Relaxed surfaces of Cr5C4 (I4/m)

Miller indices refer to the conventional cell with roughly a = 6.5 Å, c = 4.0 Å. A slab's termination, or an adsorbate's site, needn't be the most stable one. Unless it was free, the lattice is the bulk crystal's, which may come from another functional.

A (001) slab with N added as an adsorbate (20 C, 25 Cr and 1 N atoms, net moment 2.1 μB), relaxed in RPBE with the first 27 atoms held:
46
Lattice="6.618 0 0 0 6.618 0 0 0 22.2607" pbc="T T F"
C 2.556 1.313 5.746
C 5.305 2.556 5.746
C 1.313 4.062 5.746
C 4.062 5.305 5.746
Cr 3.309 3.309 5.807
Cr 4.385 0.811 6.006
Cr 0.811 2.233 6.006
Cr 5.807 4.385 6.006
Cr 2.233 5.807 6.006
C 4.621 0.714 7.871
Cr 2.492 1.166 7.886
C 0.714 1.997 7.871
Cr 5.452 2.492 7.886
Cr 1.166 4.126 7.886
C 5.904 4.621 7.871
Cr 4.126 5.452 7.886
C 1.997 5.904 7.871
Cr 0 0 7.995
Cr 4.438 0.846 9.88
C 2.611 1.366 9.88
Cr 0.846 2.18 9.88
C 5.252 2.611 9.88
Cr 3.309 3.309 9.88
C 1.366 4.007 9.88
Cr 5.772 4.438 9.88
C 4.007 5.252 9.88
Cr 2.18 5.772 9.88
Cr 6.61 6.604 11.746
Cr 1.179 4.1 11.849
C 4.625 0.717 11.878
Cr 2.481 1.138 11.868
C 0.711 1.986 11.876
Cr 5.465 2.514 11.873
C 5.912 4.633 11.914
Cr 4.111 5.441 11.885
C 1.966 5.893 11.9
Cr 4.399 0.844 13.735
Cr 0.782 2.178 13.739
Cr 5.732 4.439 13.8
Cr 2.217 5.942 13.802
Cr 3.286 3.318 13.91
C 2.562 1.343 13.983
C 5.267 2.577 14.008
C 4.03 5.345 14.017
C 1.324 4.008 14.237
N 0.743 5.051 14.803

A (001) slab with O added as an adsorbate (20 C, 25 Cr and 1 O atoms, net moment 3 μB), relaxed in RPBE with the first 27 atoms held:
46
Lattice="6.618 0 0 0 6.618 0 0 0 22.2607" pbc="T T F"
C 2.556 1.313 5.746
C 5.305 2.556 5.746
C 1.313 4.062 5.746
C 4.062 5.305 5.746
Cr 3.309 3.309 5.807
Cr 4.385 0.811 6.006
Cr 0.811 2.233 6.006
Cr 5.807 4.385 6.006
Cr 2.233 5.807 6.006
C 4.621 0.714 7.871
Cr 2.492 1.166 7.886
C 0.714 1.997 7.871
Cr 5.452 2.492 7.886
Cr 1.166 4.126 7.886
C 5.904 4.621 7.871
Cr 4.126 5.452 7.886
C 1.997 5.904 7.871
Cr 0 0 7.995
Cr 4.438 0.846 9.88
C 2.611 1.366 9.88
Cr 0.846 2.18 9.88
C 5.252 2.611 9.88
Cr 3.309 3.309 9.88
C 1.366 4.007 9.88
Cr 5.772 4.438 9.88
C 4.007 5.252 9.88
Cr 2.18 5.772 9.88
Cr -0.001 0 11.824
C 4.618 0.727 11.893
Cr 2.485 1.145 11.873
C 0.726 1.999 11.893
Cr 5.473 2.486 11.873
Cr 1.144 4.133 11.873
C 5.891 4.619 11.893
Cr 4.132 5.474 11.873
C 1.999 5.892 11.893
Cr 4.381 0.855 13.753
Cr 0.855 2.237 13.753
Cr 5.763 4.381 13.753
Cr 2.237 5.763 13.752
C 2.562 1.337 14.005
C 5.281 2.563 14.005
C 1.337 4.056 14.005
C 4.055 5.281 14.005
Cr 3.308 3.309 14.525
O 3.308 3.309 16.085

A (001) slab (20 C and 25 Cr atoms, net moment 0.9 μB), relaxed in RPBE with the first 27 atoms held:
45
Lattice="6.618 0 0 0 6.618 0 0 0 22.2607" pbc="T T F"
C 2.556 1.313 5.746
C 5.305 2.556 5.746
C 1.313 4.062 5.746
C 4.062 5.305 5.746
Cr 3.309 3.309 5.807
Cr 4.385 0.811 6.006
Cr 0.811 2.233 6.006
Cr 5.807 4.385 6.006
Cr 2.233 5.807 6.006
C 4.621 0.714 7.871
Cr 2.492 1.166 7.886
C 0.714 1.997 7.871
Cr 5.452 2.492 7.886
Cr 1.166 4.126 7.886
C 5.904 4.621 7.871
Cr 4.126 5.452 7.886
C 1.997 5.904 7.871
Cr 0 0 7.995
Cr 4.438 0.846 9.88
C 2.611 1.366 9.88
Cr 0.846 2.18 9.88
C 5.252 2.611 9.88
Cr 3.309 3.309 9.88
C 1.366 4.007 9.88
Cr 5.772 4.438 9.88
C 4.007 5.252 9.88
Cr 2.18 5.772 9.88
Cr -0.001 0 11.771
C 4.619 0.714 11.891
Cr 2.491 1.167 11.875
C 0.714 1.999 11.891
Cr 5.451 2.491 11.875
Cr 1.166 4.127 11.875
C 5.904 4.62 11.891
Cr 4.126 5.452 11.875
C 1.998 5.904 11.891
Cr 4.385 0.811 13.757
Cr 0.81 2.233 13.757
Cr 5.807 4.385 13.757
Cr 2.232 5.807 13.757
C 2.554 1.313 14.016
C 5.305 2.555 14.016
Cr 3.308 3.309 13.958
C 1.313 4.063 14.016
C 4.063 5.305 14.016
